Relaxed surfaces of Cu2SnZnSe4 (I-4)

Miller indices refer to the conventional cell with roughly a = 5.7 Å, c = 11.3 Å. A slab's termination, or an adsorbate's site, needn't be the most stable one. Unless it was free, the lattice is the bulk crystal's, which may come from another functional.

A (101) slab (12 Cu, 24 Se, 6 Sn and 6 Zn atoms), relaxed in r2SCAN with the first 22 atoms held:
48
Lattice="6.9735 0 0 -2.3161 10.403 0 0 0 29.5679" pbc="T T F"
Se 1.189 4.207 11.71
Se 3.518 9.409 11.71
Cu 4.645 1.043 12.236
Cu 0 6.244 12.236
Se 2.334 0.621 12.802
Se 4.662 5.823 12.802
Cu 1.158 2.604 13.51
Cu 3.487 7.805 13.51
Se 5.87 1.999 14.086
Se 1.225 7.2 14.086
Sn 4.645 4.165 14.784
Sn 0 9.366 14.784
Se 2.213 3.587 15.442
Se 4.542 8.789 15.442
Zn 5.803 0.524 16.058
Zn 1.158 5.726 16.058
Se 3.505 0.048 16.806
Se -1.14 5.25 16.806
Cu 2.316 2.085 17.332
Cu 4.645 7.287 17.332
Se 0.005 1.664 17.898
Se 2.334 6.865 17.898
Se 2.142 9.689 7.509
Se -0.009 4.74 7.61
Cu 6.395 0.217 8.162
Cu 3.857 1.088 8.831
Se 3.493 6.113 8.904
Cu -1.158 6.282 8.908
Se 1.34 1.072 9.018
Sn 0.03 3.276 9.576
Sn 2.345 8.267 9.651
Se 4.609 2.607 10.412
Se -0.108 7.786 10.389
Zn 3.439 4.742 10.893
Zn -1.189 9.922 10.925
Cu 1.222 8.85 18.606
Cu 5.927 3.701 18.66
Se 3.578 3.11 19.129
Se -1.09 8.299 19.146
Sn 0.003 0.075 19.917
Sn 2.194 5.193 19.863
Se 2.183 9.996 20.527
Zn 5.497 6.486 20.621
Zn 2.973 1.513 20.75
Se -0.12 4.535 20.722
Cu 2.683 8.043 21.494
Se 1.091 0.992 21.997
Se 3.532 6.034 21.962

A (123) slab (10 Cu, 20 Se, 5 Sn and 5 Zn atoms), relaxed in r2SCAN with the first 16 atoms held:
40
Lattice="6.9735 0 0 -2.3287 12.5288 0 0 0 24.6279" pbc="T T F"
Se -1.201 8.091 10.319
Sn -0.013 10.367 10.612
Se 2.298 6.263 10.998
Zn 3.474 8.423 11.141
Se 5.736 4.417 11.371
Cu -0.013 6.478 11.67
Se 2.419 2.39 11.875
Cu 3.474 4.534 12.199
Se 5.772 0.314 12.435
Sn -0.013 2.59 12.728
Se -0.03 11.015 13.114
Zn 3.474 0.646 13.257
Se 3.407 9.169 13.487
Cu 4.632 11.23 13.786
Se 0.09 7.142 13.991
Cu 1.146 9.286 14.314
Se 1.167 7.076 6.912
Se 4.785 5.289 7.638
Se 1.168 3.212 8.224
Cu -0.733 7.014 8.295
Cu 1.817 8.734 8.264
Sn 2.376 5.442 8.494
Se 4.643 1.437 8.869
Zn 5.814 3.519 8.993
Se -1.146 12.103 9.153
Cu 2.406 1.622 9.541
Se 2.468 10.234 9.818
Cu 3.666 12.488 10.039
Se 3.495 5.074 14.576
Zn 1.148 5.246 14.887
Sn 4.625 7.392 14.939
Se 0.02 3.186 15.314
Cu 4.66 3.221 15.355
Se 3.503 1.242 15.624
Cu 1.202 1.206 15.854
Se 4.604 11.82 16.143
Se 1.256 9.724 16.693
Zn -1.075 9.922 16.837
Se 4.697 7.922 17.352
Sn 2.232 12.041 17.463
